Relaxed structures from a DFT study of a C dangling bond (backed by three C, a C on a Si site of the top layer) near the interface of SiO2 on the polar faces of 4H-SiC (model 4)

They can include metastable forms and reference structures, such as a clean host or a free molecule. Learned potentials proposed many of the starting structures, and made any amorphous part.

A reaction's end (C92H8O62Si118, charge +1, net moment 1 μB), relaxed in r2SCAN:
280
Lattice="11.0972 0 0 -0.4268 11.089 0 -0.2095 -0.4619 25.8273" pbc="T T T"
C 8.884 4.12 0.643
C 10.213 9.213 0.554
C 1.645 0.392 0.709
C 9.738 1.122 0.718
C 6.712 1.916 0.687
C 0.761 3.329 0.71
C 7.175 9.962 0.681
C 4.18 10.665 0.741
C 3.769 2.574 0.829
C 5.922 4.715 0.81
C 2.947 5.533 0.778
C -0.043 6.278 0.761
C 8.046 7.031 0.789
C 5.071 7.735 0.825
C 2.182 8.56 0.764
Si 6.315 0.151 1.251
Si 0.351 1.607 1.341
Si 8.451 2.372 1.294
Si 10.593 4.568 1.338
Si 1.68 6.787 1.301
Si 9.77 7.52 1.306
Si 0.804 9.747 1.307
Si 8.92 10.458 1.253
Si 3.348 0.841 1.372
Si 2.478 3.816 1.352
Si 7.628 5.303 1.369
Si 4.645 6.005 1.359
Si 6.771 8.238 1.378
Si 5.446 3.055 1.513
Si 3.842 8.971 1.511
C 6.351 0.128 3.196
C 0.365 1.599 3.235
C 8.472 2.349 3.212
C 10.604 4.557 3.237
C 1.664 6.79 3.221
C 9.767 7.524 3.218
C 0.797 9.725 3.215
C 8.914 10.461 3.182
C 3.356 0.846 3.266
C 2.492 3.813 3.256
C 7.627 5.293 3.264
C 4.658 6.017 3.265
C 6.778 8.256 3.265
C 3.812 8.986 3.348
C 5.478 3.06 3.35
Si 9.752 1.104 3.836
Si -0.051 6.291 3.843
Si 10.186 9.239 3.844
Si 7.205 9.986 3.842
Si 1.644 0.363 3.862
Si 6.781 1.832 3.881
Si 3.761 2.573 3.906
Si 0.785 3.325 3.865
Si 8.906 4.061 3.869
Si 5.927 4.798 3.907
Si 2.934 5.542 3.86
Si 8.064 7.024 3.868
Si 5.088 7.743 3.909
Si 2.078 8.498 3.878
Si 4.231 10.727 3.89
C 9.754 1.104 5.744
C -0.055 6.283 5.744
C 10.185 9.242 5.744
C 7.204 9.985 5.747
C 1.647 0.366 5.757
C 6.781 1.837 5.777
C 3.777 2.578 5.787
C 0.789 3.321 5.758
C 8.909 4.055 5.764
C 5.928 4.799 5.787
C 2.932 5.543 5.755
C 8.058 7.019 5.762
C 5.077 7.754 5.788
C 2.074 8.502 5.766
C 4.226 10.726 5.778
Si 8.057 0.609 6.398
Si 5.071 1.354 6.411
Si 2.068 2.095 6.391
Si 10.185 2.824 6.393
Si 7.208 3.563 6.405
Si 4.212 4.308 6.388
Si 1.222 5.047 6.372
Si 9.336 5.783 6.381
Si 6.352 6.524 6.404
Si 3.36 7.266 6.388
Si 0.365 8.009 6.38
Si 8.479 8.749 6.379
Si 5.503 9.488 6.399
Si 2.51 10.229 6.386
Si 10.608 10.966 6.377
C -0.059 -0.117 8.279
C 8.055 0.611 8.303
C 5.071 1.352 8.318
C 2.073 2.104 8.288
C 10.188 2.822 8.311
C 7.21 3.563 8.31
C 4.217 4.304 8.278
C 1.225 5.046 8.269
C 9.331 5.78 8.28
C 6.34 6.524 8.295
C 3.36 7.265 8.285
C 0.366 8.009 8.282
C 8.476 8.748 8.281
C 5.501 9.489 8.305
C 2.512 10.231 8.284
Si 1.654 0.378 8.887
Si 9.753 1.094 8.934
Si 6.782 1.842 8.938
Si 3.783 2.588 8.9
Si 0.797 3.334 8.915
Si 8.918 4.061 8.932
Si 5.921 4.793 8.905
Si 2.936 5.53 8.875
Si -0.058 6.273 8.882
Si 8.046 7.016 8.891
Si 5.065 7.765 8.913
Si 2.082 8.503 8.889
Si 10.18 9.251 8.893
Si 7.21 9.979 8.932
Si 4.216 10.71 8.932
C 1.66 0.39 10.765
C 9.746 1.09 10.846
C 6.782 1.841 10.842
C 3.781 2.588 10.803
C 0.797 3.343 10.846
C 8.923 4.063 10.846
C 5.914 4.786 10.797
C 2.941 5.524 10.767
C -0.051 6.27 10.763
C 8.04 7.011 10.767
C 5.061 7.769 10.814
C 2.084 8.501 10.773
C 10.187 9.254 10.78
C 7.211 9.98 10.841
C 4.216 10.705 10.846
Si 1.659 6.765 11.345
Si 9.761 7.512 11.335
Si 3.364 0.864 11.426
Si 0.362 1.593 11.41
Si 5.485 3.061 11.44
Si 2.516 3.817 11.392
Si 7.615 5.287 11.421
Si 4.644 6.036 11.386
Si 6.782 8.253 11.431
Si 0.81 9.754 11.363
Si 6.356 0.116 11.484
Si 8.486 2.342 11.494
Si 10.618 4.589 11.496
Si 3.764 8.977 11.481
Si 8.914 10.442 11.515
C 1.693 6.71 13.191
C 9.76 7.5 13.156
C 0.855 9.804 13.21
C 0.336 1.575 13.269
C 7.567 5.263 13.309
C 4.638 6.041 13.261
C 6.795 8.241 13.325
C 6.357 0.111 13.387
C 3.421 1.019 13.369
C 8.467 2.348 13.421
C 5.307 2.987 13.384
C 2.68 3.592 13.446
C 10.651 4.604 13.505
C 3.745 8.971 13.465
C 3.835 2.498 13.61
C 8.921 10.399 13.55
Si 8.106 7.007 13.834
Si 1.674 0.414 13.89
Si 5.818 4.761 13.92
Si 2.984 5.614 13.873
Si 5.116 7.724 13.941
Si 1.909 8.445 13.948
Si 9.763 1.081 14.017
Si 6.741 1.84 14.028
Si 0.757 3.222 13.967
Si 8.853 4.1 14.038
Si 0.005 6.479 13.959
Si 10.353 9.1 13.95
Si 4.208 10.743 13.992
Si 7.143 9.929 14.078
H 2.635 3.868 14.528
C 0.393 8.014 15.165
O 8.437 6.967 15.444
O 1.492 0.446 15.533
O 5.628 4.897 15.541
O 2.813 5.51 15.497
O 10.043 1.181 15.647
O 6.94 1.908 15.649
O 0.832 3.007 15.608
O 5.377 7.496 15.552
O 4.253 10.661 15.63
O 8.6 4.338 15.658
O 6.762 9.848 15.7
Si 0.448 1.516 16.205
H 0.39 8.075 16.247
Si 8.457 5.736 16.508
Si 5.608 6.208 16.527
Si 5.45 10.201 16.637
Si 2.893 5.527 17.136
Si 6.726 1.841 17.252
O 7.041 6.011 17.306
O 9.788 5.732 17.404
O 1.432 6.108 17.528
O 4.298 6.294 17.483
O 6.26 0.347 17.589
O 5.515 2.851 17.574
O 0.559 1.46 17.784
O 3.199 4.112 17.849
O 4.861 9.18 17.768
O 8.022 2.034 18.214
Si -0.031 6.214 18.253
Si 4.455 3.426 18.644
O -0.363 7.77 18.572
O 10.48 10.386 19.145
Si 0.226 0.875 19.256
Si 4.573 9.615 19.324
O 3.934 -0.261 19.459
O 3.712 2.29 19.468
O 0.046 5.238 19.558
Si -0.028 8.957 19.624
O 5.373 4.318 19.662
O 1.575 9.013 19.75
O 10.11 1.789 19.83
Si 8.489 1.981 19.787
O 5.958 9.985 20.008
O 1.578 0.928 20.141
Si 3.198 0.969 20.197
O 2.239 6.473 20.224
O 4.017 8.362 20.194
O 7.906 3.392 20.377
Si 2.515 8.026 20.625
O 7.936 0.769 20.723
Si 6.423 3.899 20.846
Si 1.083 5.455 20.768
O 8.262 9.289 20.94
O 10.576 8.483 21.092
Si 7.063 10.348 21.088
O 1.818 4.157 21.405
O 5.792 2.601 21.571
O 8.565 6.754 21.717
O 3.646 1.087 21.759
Si 9.149 8.261 21.801
O 6.527 5.149 21.862
O 0.391 6.176 22.041
O 2.132 8.217 22.203
Si 4.574 2.166 22.518
O 6.55 10.078 22.605
Si 7.479 6.108 22.742
Si 2.452 4.376 22.904
O 3.795 3.517 22.955
Si 1.387 7.026 23.035
O 2.616 5.959 23.3
O 6.63 7.38 23.372
O 9.184 8.56 23.407
Si 6.245 8.948 23.733
O 5.211 1.542 23.88
O 8.228 5.175 23.881
O 4.638 9.035 23.949
O 7.657 2.548 24.046
O 2.969 -0.34 24.142
O 0.991 1.435 24.108
O 10.124 3.265 24.09
O 1.479 3.931 24.089
O -0.021 10.062 24.074
O 0.33 7.469 24.181
Si 10.372 8.682 24.515
Si 8.652 3.735 24.572
Si 1.471 0.007 24.678
Si 0.473 2.851 24.689
Si 6.275 2.276 24.858
Si 3.465 9.629 24.874
O 7.04 9.464 25.053
O 5.743 3.836 25.219
O 2.454 8.331 25.202
H 9.535 0.671 25.445
H 2.774 5.081 25.515
H -0.256 5.799 25.494
H 7.798 6.569 25.525
H 3.625 2.124 25.562
H 4.801 7.28 25.56

A reaction's end (C92H8O62Si118, charge +1, net moment 1 μB), relaxed in HSE06:
280
Lattice="11.0972 0 0 -0.4268 11.089 0 -0.2095 -0.4619 25.8273" pbc="T T T"
C 10.215 9.211 0.562
C 1.644 0.393 0.728
C 9.737 1.124 0.73
C 6.709 1.919 0.7
C 0.76 3.33 0.725
C 8.883 4.124 0.658
C 7.175 9.961 0.672
C 3.768 2.574 0.845
C 5.922 4.712 0.816
C 2.945 5.534 0.793
C -0.042 6.281 0.775
C 8.047 7.031 0.804
C 5.069 7.736 0.841
C 2.187 8.564 0.771
C 4.181 10.665 0.76
Si 6.316 0.153 1.263
Si 8.448 2.375 1.305
Si 1.68 6.793 1.318
Si 9.77 7.523 1.32
Si 0.802 9.747 1.321
Si 8.919 10.458 1.26
Si 3.347 0.841 1.389
Si 0.349 1.609 1.355
Si 2.475 3.818 1.367
Si 10.591 4.571 1.351
Si 7.626 5.306 1.387
Si 4.644 6.006 1.375
Si 6.77 8.242 1.391
Si 5.443 3.056 1.53
Si 3.842 8.974 1.531
C 6.354 0.127 3.202
C 0.366 1.598 3.244
C 8.473 2.349 3.219
C 10.604 4.558 3.245
C 1.665 6.791 3.23
C 9.767 7.524 3.227
C 0.797 9.724 3.224
C 8.914 10.46 3.186
C 3.357 0.845 3.277
C 2.492 3.812 3.266
C 7.627 5.294 3.274
C 4.659 6.016 3.274
C 6.779 8.257 3.274
C 5.48 3.059 3.363
C 3.813 8.986 3.363
Si 9.753 1.102 3.845
Si 1.645 0.36 3.873
Si 6.785 1.831 3.891
Si 3.762 2.572 3.918
Si 0.785 3.323 3.875
Si 8.908 4.059 3.879
Si 5.929 4.795 3.92
Si 2.936 5.54 3.871
Si -0.049 6.29 3.854
Si 8.066 7.023 3.879
Si 5.091 7.74 3.921
Si 2.079 8.497 3.892
Si 10.187 9.238 3.855
Si 7.207 9.985 3.854
Si 4.235 10.726 3.901
C 9.753 1.103 5.745
C -0.056 6.284 5.746
C 10.185 9.243 5.747
C 1.648 0.365 5.76
C 6.783 1.837 5.779
C 3.777 2.577 5.79
C 0.787 3.321 5.76
C 8.908 4.055 5.766
C 5.929 4.799 5.792
C 2.932 5.543 5.757
C 8.058 7.02 5.767
C 5.078 7.754 5.793
C 2.074 8.502 5.772
C 7.203 9.985 5.752
C 4.227 10.725 5.782
Si 8.06 0.608 6.409
Si 5.075 1.35 6.418
Si 2.069 2.093 6.399
Si 10.185 2.821 6.401
Si 7.21 3.561 6.415
Si 4.214 4.306 6.395
Si 1.223 5.045 6.379
Si 9.338 5.781 6.389
Si 6.353 6.521 6.414
Si 3.362 7.265 6.396
Si 0.367 8.008 6.389
Si 8.48 8.748 6.388
Si 5.505 9.486 6.411
Si 2.512 10.228 6.396
Si 10.61 10.966 6.386
C -0.059 -0.114 8.278
C 8.055 0.611 8.305
C 5.076 1.347 8.309
C 2.073 2.104 8.281
C 10.185 2.822 8.303
C 7.21 3.564 8.309
C 4.218 4.303 8.272
C 1.223 5.046 8.261
C 9.33 5.781 8.278
C 6.338 6.523 8.295
C 3.36 7.265 8.28
C 0.364 8.01 8.28
C 8.475 8.749 8.28
C 5.501 9.488 8.308
C 2.513 10.231 8.284
Si 1.655 0.384 8.894
Si 9.753 1.098 8.943
Si 6.779 1.844 8.946
Si 3.786 2.584 8.899
Si 0.791 3.336 8.919
Si 8.917 4.062 8.938
Si 5.916 4.793 8.914
Si 2.933 5.53 8.883
Si -0.058 6.273 8.887
Si 8.042 7.018 8.894
Si 5.06 7.764 8.924
Si 2.081 8.503 8.896
Si 10.179 9.255 8.897
Si 7.208 9.982 8.942
Si 4.214 10.713 8.943
C 2.94 5.511 10.745
C 1.665 0.394 10.76
C 9.749 1.091 10.846
C 6.783 1.843 10.839
C 3.794 2.575 10.765
C 0.793 3.342 10.812
C 8.925 4.064 10.839
C 5.912 4.784 10.793
C -0.049 6.268 10.756
C 8.038 7.013 10.758
C 5.058 7.764 10.814
C 2.084 8.495 10.769
C 10.186 9.259 10.771
C 7.212 9.981 10.84
C 4.215 10.704 10.846
Si 9.761 7.515 11.326
Si 3.367 0.883 11.436
Si 0.368 1.61 11.413
Si 5.469 3.06 11.447
Si 2.524 3.788 11.416
Si 7.612 5.289 11.417
Si 4.624 6.027 11.397
Si 1.667 6.751 11.353
Si 6.775 8.254 11.434
Si 0.811 9.759 11.358
Si 6.352 0.122 11.486
Si 8.485 2.347 11.495
Si 10.628 4.586 11.501
Si 3.76 8.977 11.488
Si 8.914 10.448 11.526
C 9.756 7.511 13.138
C 1.706 6.694 13.189
C 0.855 9.807 13.195
C 3.409 1.039 13.349
C 0.354 1.613 13.264
C 2.644 3.661 13.313
C 7.573 5.274 13.294
C 4.605 6.028 13.261
C 6.783 8.244 13.319
C 6.352 0.123 13.379
C 8.469 2.36 13.411
C 5.309 3.009 13.359
C 10.659 4.612 13.496
C 3.736 8.975 13.454
C 8.924 10.412 13.542
C 3.784 2.574 13.774
Si 8.107 7.012 13.82
Si 1.675 0.424 13.868
Si 5.82 4.773 13.893
Si 2.939 5.456 13.876
Si 0.01 6.481 13.93
Si 5.093 7.704 13.93
Si 1.906 8.423 13.922
Si 10.36 9.102 13.935
Si 9.787 1.107 14.002
Si 6.737 1.861 14.013
Si 0.869 3.283 13.962
Si 8.873 4.115 14.022
Si 4.192 10.754 13.974
Si 7.137 9.935 14.068
H 3.766 2.589 14.866
C 0.391 8.013 15.138
O 8.446 6.976 15.425
O 1.498 0.447 15.51
O 5.654 4.896 15.515
O 2.811 5.429 15.501
O 5.37 7.495 15.539
O 10.061 1.209 15.628
O 6.926 1.92 15.636
O 0.887 3.015 15.6
O 8.613 4.355 15.639
O 4.244 10.667 15.611
O 6.749 9.854 15.686
Si 0.472 1.537 16.175
H 0.395 8.069 16.219
Si 8.459 5.747 16.488
Si 5.606 6.199 16.5
Si 5.437 10.206 16.617
Si 2.892 5.489 17.114
Si 6.715 1.844 17.237
O 7.043 6.021 17.28
O 9.783 5.744 17.396
O 1.439 6.091 17.524
O 4.299 6.261 17.457
O 6.246 0.351 17.568
O 5.508 2.854 17.566
O 0.567 1.455 17.758
O 4.848 9.196 17.759
O 3.193 4.105 17.892
O 8.001 2.026 18.214
Si -0.025 6.21 18.232
Si 4.464 3.426 18.649
O -0.348 7.767 18.557
O 10.499 10.383 19.129
Si 0.236 0.874 19.225
Si 4.567 9.613 19.316
O 3.929 -0.269 19.478
O 3.748 2.282 19.485
O 0.04 5.246 19.549
Si -0.024 8.952 19.608
O 5.396 4.306 19.664
O 10.106 1.768 19.803
Si 8.488 1.964 19.776
O 1.575 9.002 19.754
O 5.949 9.978 20.01
O 1.582 0.943 20.12
Si 3.2 0.972 20.199
O 2.239 6.464 20.237
O 4.015 8.355 20.182
O 7.916 3.371 20.384
Si 2.518 8.017 20.619
O 7.936 0.756 20.722
Si 6.439 3.892 20.846
Si 1.07 5.456 20.76
O 8.247 9.281 20.949
O 10.564 8.487 21.073
Si 7.052 10.341 21.087
O 1.785 4.157 21.413
O 5.801 2.61 21.591
O 8.57 6.757 21.736
O 3.641 1.099 21.765
Si 9.151 8.265 21.799
O 6.547 5.145 21.86
O 0.377 6.181 22.03
O 2.136 8.207 22.199
Si 4.569 2.181 22.516
O 6.537 10.068 22.607
Si 7.481 6.108 22.747
O 3.787 3.532 22.939
Si 2.434 4.373 22.899
Si 1.377 7.022 23.017
O 2.591 5.95 23.304
O 6.63 7.378 23.382
O 9.198 8.568 23.405
Si 6.241 8.943 23.737
O 5.197 1.572 23.892
O 8.218 5.177 23.897
O 4.638 9.031 23.978
O 0.972 1.426 24.133
O 7.656 2.551 24.073
O 10.121 3.274 24.112
O 1.488 3.909 24.099
O -0.014 10.059 24.095
O 2.969 -0.341 24.17
O 0.338 7.469 24.179
Si 10.38 8.677 24.514
Si 8.648 3.742 24.585
Si 1.47 0.006 24.697
Si 0.469 2.849 24.701
Si 6.268 2.286 24.871
Si 3.464 9.627 24.895
O 7.031 9.455 25.064
O 5.747 3.842 25.248
O 2.45 8.337 25.235
H 9.538 0.676 25.459
H 2.766 5.082 25.53
H -0.25 5.809 25.508
H 7.799 6.56 25.541
H 3.629 2.121 25.58
H 4.799 7.285 25.577

A reaction's end (C92H8O62Si118, charge +1, net moment 1 μB), relaxed in HSE06:
280
Lattice="11.0972 0 0 -0.4268 11.089 0 -0.2095 -0.4619 25.8273" pbc="T T T"
C 10.214 9.211 0.567
C 1.642 0.392 0.732
C 9.736 1.123 0.734
C 6.708 1.918 0.703
C 0.76 3.33 0.728
C 8.882 4.123 0.661
C 7.173 9.961 0.679
C 3.767 2.574 0.849
C 5.921 4.714 0.821
C 2.943 5.534 0.797
C -0.042 6.282 0.78
C 8.045 7.03 0.809
C 5.068 7.736 0.845
C 2.184 8.564 0.777
C 4.178 10.665 0.764
Si 6.316 0.151 1.265
Si 8.448 2.374 1.308
Si 1.681 6.792 1.321
Si 9.769 7.521 1.323
Si 0.803 9.745 1.324
Si 8.917 10.457 1.262
Si 3.347 0.841 1.391
Si 0.348 1.608 1.358
Si 2.477 3.817 1.369
Si 10.592 4.57 1.353
Si 7.625 5.304 1.389
Si 4.644 6.004 1.376
Si 6.769 8.24 1.393
Si 5.444 3.057 1.532
Si 3.84 8.971 1.532
C 6.351 0.128 3.205
C 0.363 1.599 3.248
C 8.47 2.35 3.223
C 10.602 4.559 3.249
C 1.663 6.792 3.236
C 9.765 7.525 3.231
C 0.795 9.725 3.228
C 8.911 10.461 3.19
C 3.354 0.846 3.281
C 2.49 3.813 3.27
C 7.624 5.294 3.278
C 4.657 6.017 3.278
C 6.776 8.258 3.277
C 5.477 3.06 3.366
C 3.81 8.987 3.366
Si 9.749 1.104 3.842
Si 1.641 0.362 3.871
Si 6.781 1.833 3.889
Si 3.759 2.574 3.917
Si 0.782 3.325 3.874
Si 8.904 4.062 3.878
Si 5.925 4.798 3.918
Si 2.933 5.543 3.87
Si -0.052 6.292 3.852
Si 8.062 7.025 3.877
Si 5.087 7.743 3.92
Si 2.075 8.5 3.891
Si 10.183 9.24 3.853
Si 7.203 9.986 3.851
Si 4.23 10.728 3.9
C 9.751 1.103 5.747
C -0.057 6.284 5.748
C 1.645 0.365 5.764
C 6.78 1.837 5.782
C 3.775 2.577 5.794
C 0.786 3.321 5.762
C 8.906 4.056 5.768
C 5.926 4.8 5.796
C 2.932 5.542 5.761
C 8.056 7.02 5.768
C 5.076 7.756 5.796
C 2.072 8.503 5.775
C 10.182 9.244 5.75
C 7.199 9.986 5.754
C 4.224 10.725 5.786
Si 8.055 0.61 6.401
Si 5.071 1.352 6.413
Si 2.065 2.095 6.394
Si 10.181 2.824 6.393
Si 7.207 3.564 6.408
Si 4.21 4.306 6.393
Si 1.22 5.048 6.373
Si 9.335 5.784 6.383
Si 6.349 6.524 6.408
Si 3.359 7.266 6.391
Si 0.363 8.009 6.383
Si 8.476 8.75 6.38
Si 5.499 9.489 6.407
Si 2.509 10.23 6.391
Si 10.606 10.968 6.38
C -0.061 -0.114 8.281
C 8.052 0.611 8.302
C 5.072 1.347 8.315
C 2.071 2.103 8.286
C 10.183 2.823 8.302
C 7.209 3.565 8.309
C 4.215 4.298 8.28
C 1.223 5.048 8.261
C 9.33 5.782 8.278
C 6.336 6.524 8.295
C 3.36 7.264 8.28
C 0.363 8.01 8.281
C 8.471 8.749 8.277
C 5.496 9.491 8.316
C 2.51 10.232 8.291
Si 1.652 0.382 8.88
Si 9.749 1.099 8.928
Si 6.781 1.844 8.932
Si 3.784 2.578 8.894
Si 0.79 3.339 8.905
Si 8.918 4.063 8.927
Si 5.918 4.794 8.903
Si 2.934 5.529 8.873
Si -0.057 6.271 8.878
Si 8.042 7.016 8.884
Si 5.06 7.763 8.915
Si 2.082 8.497 8.883
Si 10.176 9.251 8.883
Si 7.209 9.981 8.93
Si 4.211 10.715 8.936
C 2.941 5.516 10.743
C 1.649 0.392 10.773
C 9.739 1.094 10.838
C 6.781 1.846 10.834
C 3.786 2.564 10.793
C 0.79 3.347 10.808
C 8.924 4.068 10.837
C 5.911 4.789 10.789
C -0.049 6.271 10.755
C 8.036 7.015 10.756
C 5.058 7.767 10.813
C 2.084 8.494 10.765
C 10.179 9.256 10.765
C 7.21 9.982 10.836
C 4.206 10.711 10.877
Si 1.668 6.748 11.345
Si 9.76 7.511 11.316
Si 0.802 9.738 11.331
Si 3.341 0.864 11.397
Si 0.347 1.622 11.386
Si 5.484 3.068 11.429
Si 2.517 3.801 11.401
Si 7.615 5.292 11.408
Si 4.628 6.03 11.388
Si 6.779 8.253 11.424
Si 6.368 0.125 11.474
Si 8.482 2.354 11.481
Si 10.627 4.589 11.49
Si 3.76 8.966 11.478
Si 8.915 10.447 11.508
C 9.76 7.506 13.133
C 0.321 1.637 13.243
C 1.714 6.697 13.187
C 0.853 9.785 13.171
C 2.671 3.664 13.323
C 7.58 5.278 13.29
C 4.613 6.036 13.259
C 6.792 8.248 13.316
C 6.394 0.128 13.372
C 8.457 2.373 13.403
C 5.309 3.029 13.366
C 3.743 8.975 13.448
C 3.458 1.107 13.483
C 10.672 4.612 13.498
C 8.938 10.416 13.542
C 3.824 2.647 13.59
Si 1.503 0.384 13.822
Si 8.11 7.013 13.815
Si 5.83 4.793 13.893
Si 2.953 5.471 13.879
Si 0.016 6.482 13.923
Si 5.107 7.705 13.927
Si 1.912 8.42 13.926
Si 10.348 9.089 13.933
Si 9.749 1.123 13.994
Si 6.737 1.874 14.018
Si 0.881 3.29 13.966
Si 8.876 4.124 14.019
Si 4.293 10.707 13.963
Si 7.165 9.93 14.067
H 3.157 0.928 14.55
C 0.392 8.02 15.135
O 8.453 6.98 15.421
O 1.419 0.408 15.467
O 5.667 4.912 15.514
O 2.815 5.445 15.501
O 5.375 7.507 15.538
O 10.027 1.24 15.62
O 6.932 1.921 15.637
O 0.903 2.992 15.597
O 8.617 4.361 15.637
O 4.277 10.647 15.598
O 6.776 9.857 15.687
Si 0.436 1.536 16.175
H 0.391 8.07 16.216
Si 8.467 5.754 16.488
Si 5.614 6.211 16.504
Si 5.467 10.196 16.628
Si 2.899 5.496 17.116
Si 6.722 1.85 17.24
O 7.051 6.034 17.28
O 9.793 5.747 17.391
O 1.443 6.095 17.521
O 4.305 6.272 17.456
O 6.253 0.354 17.565
O 5.516 2.858 17.564
O 0.565 1.427 17.748
O 4.867 9.192 17.763
O 3.203 4.112 17.889
O 8.01 2.026 18.213
Si -0.018 6.212 18.237
Si 4.47 3.429 18.65
O -0.342 7.768 18.558
O 10.498 10.377 19.136
Si 0.238 0.865 19.231
Si 4.575 9.61 19.324
O 3.937 -0.27 19.47
O 3.751 2.278 19.47
O 0.046 5.244 19.549
Si -0.021 8.948 19.618
O 5.401 4.307 19.663
O 10.112 1.77 19.796
Si 8.492 1.965 19.779
O 1.578 9.003 19.759
O 5.959 9.978 20.01
O 1.59 0.942 20.11
Si 3.209 0.971 20.197
O 2.24 6.464 20.232
O 4.017 8.354 20.182
O 7.919 3.373 20.38
Si 2.52 8.015 20.625
O 7.942 0.755 20.719
Si 1.075 5.455 20.764
Si 6.442 3.892 20.85
O 8.256 9.285 20.954
O 10.565 8.48 21.078
Si 7.058 10.341 21.095
O 1.79 4.155 21.411
O 5.805 2.605 21.583
O 8.567 6.757 21.738
O 3.649 1.099 21.759
Si 9.151 8.262 21.808
O 6.548 5.145 21.86
O 0.381 6.181 22.031
O 2.139 8.203 22.202
Si 4.577 2.18 22.518
O 6.538 10.068 22.609
Si 7.48 6.109 22.753
O 3.794 3.533 22.93
Si 2.438 4.369 22.901
Si 1.378 7.02 23.026
O 2.593 5.947 23.304
O 6.626 7.38 23.379
O 9.198 8.566 23.411
Si 6.237 8.945 23.744
O 5.204 1.572 23.89
O 8.217 5.178 23.899
O 4.634 9.036 23.975
O 0.963 1.422 24.135
O 7.657 2.553 24.074
O 10.123 3.282 24.114
O 1.494 3.899 24.098
O -0.012 10.054 24.095
O 2.967 -0.339 24.172
O 0.335 7.465 24.18
Si 10.38 8.676 24.524
Si 8.649 3.743 24.593
Si 1.468 0.005 24.703
Si 0.468 2.847 24.707
Si 6.27 2.287 24.877
Si 3.461 9.628 24.9
O 7.029 9.452 25.067
O 5.744 3.841 25.249
O 2.449 8.336 25.235
H 9.536 0.675 25.463
H 2.765 5.08 25.534
H -0.252 5.808 25.513
H 7.798 6.561 25.545
H 3.628 2.121 25.584
H 4.797 7.285 25.58
